Relaxed structures: P42/mnm ZnF2(100) on I4/mmm PbF4(001)

4 cells of ZnF2(100) on 3 of PbF4(001), with [001] along [110]; the film is strained by −3.0% and −3.4% in the plane and +4.6% along its normal. The learned potential PET-MAD placed the film on the substrate, for up to three pairs of terminations. DFT then relaxed up to 6 Å on each side of the interface, with the rest of the substrate held and the rest of the film rigid, and the same atoms of each slab alone.

The interface (124 F, 15 Pb and 32 Zn atoms), relaxed in r2SCAN+rVV10:
171
Lattice="4.2807 4.2807 0 -8.5613 4.2807 0 0 0 53.76" pbc="T T F"
F -4.291 4.284 7.321
F -0.01 4.284 7.321
F 4.27 4.284 7.321
F -0.007 2.141 9.235
F -6.426 4.276 9.235
F -2.145 4.276 9.235
F 2.136 4.276 9.235
F -4.288 6.422 9.235
F -0.007 6.422 9.235
Pb -4.285 4.282 9.277
Pb -0.004 4.282 9.277
Pb 4.277 4.282 9.277
F 0.001 0.005 11.247
F -4.28 4.285 11.247
F 0.001 4.285 11.247
F -2.139 2.143 11.298
F 2.142 2.143 11.298
F -2.139 6.423 11.298
F -4.281 2.14 13.271
Pb -2.14 2.14 13.271
F 0 2.14 13.271
Pb 2.14 2.14 13.271
F -6.421 4.281 13.271
F -2.14 4.281 13.271
F 2.14 4.281 13.271
F -4.281 6.421 13.271
Pb -2.14 6.421 13.271
F 0 0 15.135
F -4.281 4.281 15.135
F 0 4.281 15.135
F -2.14 2.14 15.252
F 2.14 2.14 15.252
F -2.14 6.421 15.252
Pb 0 0 17.117
F -4.281 2.14 17.117
F 0 2.14 17.117
F -6.421 4.281 17.117
Pb -4.281 4.281 17.117
F -2.14 4.281 17.117
Pb 0 4.281 17.117
F 2.14 4.281 17.117
F -4.281 6.421 17.117
F -2.14 2.14 18.981
F 2.14 2.14 18.981
F -2.14 6.421 18.981
F 0 0 19.098
F -4.281 4.281 19.098
F 0 4.281 19.098
F -4.281 2.14 20.962
Pb -2.14 2.14 20.962
F 0 2.14 20.962
Pb 2.14 2.14 20.962
F -6.421 4.281 20.962
F -2.14 4.281 20.962
F 2.14 4.281 20.962
F -4.281 6.421 20.962
Pb -2.14 6.421 20.962
F 0.101 0.124 22.829
F -2.142 2.075 22.924
F -6.35 6.45 22.937
F -2.254 6.454 22.922
F -4.434 4.278 23.11
F 0.093 3.968 23.201
F -0.274 6.293 24.561
F -2.161 4.065 24.672
F -4.182 6.383 24.798
Pb -4.257 8.501 24.784
F 2.183 4.51 24.862
Pb -4.232 4.132 25.083
F -6.399 4.393 25.115
F 0.209 2.072 25.228
Pb -0.026 4.269 25.165
F -3.637 2.861 26.666
F -1.13 4.838 26.838
F -4.501 8.193 26.784
F 1.175 3.897 27.078
F -4.182 5.205 27.063
F -6.285 3.146 27.411
F -1.107 2.11 27.513
Zn -2.472 5.719 28.137
Zn 2.793 4.632 28.203
Zn 0.578 2.487 28.347
Zn -4.605 3.505 28.319
F 2.416 2.854 29.052
F -2.86 4.014 29.132
F 0.327 0.71 29.174
F -0.755 6.065 29.248
F -3.469 6.605 29.724
F -2.391 1.24 29.793
F -5.537 4.497 29.803
F -0.198 3.413 29.894
Zn -1.989 3.019 30.675
Zn -7.309 4.062 30.665
Zn -5.198 6.256 30.679
Zn 0.141 5.187 30.766
F -3.722 2.67 31.618
F -1.614 4.756 31.644
F -6.951 5.856 31.59
F -4.809 7.994 31.591
F -1.065 2.099 32.223
F -4.283 5.329 32.233
F -2.123 7.446 32.205
F 1.074 4.257 32.259
Zn 0.688 2.496 33.141
Zn -4.663 3.566 33.141
Zn 2.829 4.636 33.141
Zn -2.522 5.707 33.141
F 0.258 0.789 34.111
F 2.398 2.929 34.111
F -2.953 3.999 34.111
F -0.812 6.14 34.111
F -2.42 1.324 34.621
F -0.279 3.464 34.621
F -5.63 4.534 34.621
F -3.49 6.674 34.621
Zn -1.989 3.029 35.59
Zn -7.34 4.099 35.59
Zn 0.152 5.169 35.59
Zn -5.199 6.24 35.59
F -3.698 2.594 36.56
F -1.558 4.734 36.56
F -6.909 5.804 36.56
F -4.768 7.945 36.56
F -1.022 2.061 37.069
F 1.119 4.201 37.069
F -4.232 5.272 37.069
F -2.092 7.412 37.069
Zn 0.688 2.496 38.04
Zn -4.663 3.566 38.04
Zn 2.829 4.636 38.04
Zn -2.522 5.707 38.04
F 0.258 0.789 39.011
F 2.398 2.929 39.011
F -2.953 3.999 39.011
F -0.812 6.14 39.011
F -2.42 1.324 39.52
F -0.279 3.464 39.52
F -5.63 4.534 39.52
F -3.49 6.674 39.52
Zn -1.989 3.029 40.489
Zn -7.34 4.099 40.489
Zn 0.152 5.169 40.489
Zn -5.199 6.24 40.489
F -3.744 2.644 41.393
F -1.603 4.785 41.393
F -6.954 5.855 41.393
F -4.814 7.995 41.393
F -1.071 2.116 42.042
F 1.069 4.256 42.042
F -4.281 5.326 42.042
F -2.141 7.467 42.042
Zn 0.697 2.489 42.939
Zn -4.654 3.559 42.939
Zn 2.837 4.629 42.939
Zn -2.513 5.699 42.939
F 0.351 0.693 43.796
F 2.491 2.833 43.796
F -2.86 3.903 43.796
F -0.719 6.044 43.796
F -2.291 1.193 44.554
F -0.15 3.333 44.554
F -5.501 4.403 44.554
F -3.361 6.544 44.554
Zn -2.002 3.047 45.394
Zn -7.353 4.117 45.394
Zn 0.138 5.187 45.394
Zn -5.213 6.258 45.394
F -3.525 2.429 46.383
F -1.384 4.569 46.383
F -6.735 5.639 46.383
F -4.595 7.78 46.383

The strained slab of P42/mnm ZnF2(100) alone (64 F and 32 Zn atoms), relaxed in r2SCAN+rVV10:
96
Lattice="4.2807 4.2807 0 -8.5613 4.2807 0 0 0 33.6" pbc="T T F"
F -0.859 1.904 7.233
F 1.281 4.045 7.232
F -4.069 5.114 7.232
F -1.929 7.254 7.233
Zn 0.663 2.522 8.221
Zn -4.688 3.592 8.223
Zn 2.803 4.662 8.222
Zn -2.548 5.733 8.223
F 0.374 0.668 9.065
F 2.515 2.808 9.065
F -2.836 3.878 9.064
F -0.695 6.018 9.064
F -2.333 1.236 9.821
F -0.192 3.376 9.821
F -5.543 4.445 9.822
F -3.403 6.588 9.822
Zn -1.989 3.033 10.677
Zn -7.338 4.104 10.678
Zn 0.152 5.174 10.677
Zn -5.199 6.243 10.677
F -3.755 2.66 11.573
F -1.616 4.8 11.572
F -6.966 5.87 11.574
F -4.825 8.009 11.574
F -1.079 2.12 12.221
F 1.062 4.261 12.221
F -4.29 5.331 12.223
F -2.148 7.471 12.222
Zn 0.679 2.503 13.125
Zn -4.672 3.573 13.125
Zn 2.819 4.643 13.125
Zn -2.532 5.713 13.125
F 0.248 0.796 14.096
F 2.389 2.936 14.096
F -2.962 4.006 14.096
F -0.822 6.147 14.096
F -2.429 1.33 14.605
F -0.289 3.471 14.605
F -5.639 4.541 14.605
F -3.499 6.681 14.605
Zn -1.998 3.036 15.575
Zn -7.349 4.106 15.575
Zn 0.142 5.176 15.575
Zn -5.209 6.246 15.575
F -3.708 2.601 16.544
F -1.567 4.741 16.544
F -6.918 5.811 16.544
F -4.778 7.951 16.544
F -1.031 2.068 17.054
F 1.109 4.208 17.054
F -4.242 5.278 17.054
F -2.102 7.419 17.054
Zn 0.679 2.503 18.024
Zn -4.672 3.573 18.024
Zn 2.819 4.643 18.024
Zn -2.532 5.713 18.024
F 0.248 0.796 18.995
F 2.389 2.936 18.995
F -2.962 4.006 18.995
F -0.822 6.147 18.995
F -2.429 1.33 19.504
F -0.289 3.471 19.504
F -5.639 4.541 19.504
F -3.499 6.681 19.504
Zn -1.998 3.036 20.474
Zn -7.349 4.106 20.474
Zn 0.142 5.176 20.474
Zn -5.209 6.246 20.474
F -3.753 2.651 21.378
F -1.613 4.791 21.378
F -6.964 5.862 21.378
F -4.823 8.002 21.378
F -1.08 2.123 22.026
F 1.06 4.263 22.026
F -4.291 5.333 22.026
F -2.151 7.473 22.026
Zn 0.688 2.495 22.923
Zn -4.663 3.565 22.923
Zn 2.828 4.636 22.923
Zn -2.523 5.706 22.923
F 0.341 0.7 23.78
F 2.482 2.84 23.78
F -2.869 3.91 23.78
F -0.729 6.051 23.78
F -2.3 1.2 24.538
F -0.16 3.34 24.538
F -5.511 4.41 24.538
F -3.37 6.55 24.538
Zn -2.012 3.054 25.378
Zn -7.363 4.124 25.378
Zn 0.128 5.194 25.378
Zn -5.223 6.264 25.378
F -3.534 2.436 26.368
F -1.394 4.576 26.368
F -6.745 5.646 26.368
F -4.604 7.787 26.368
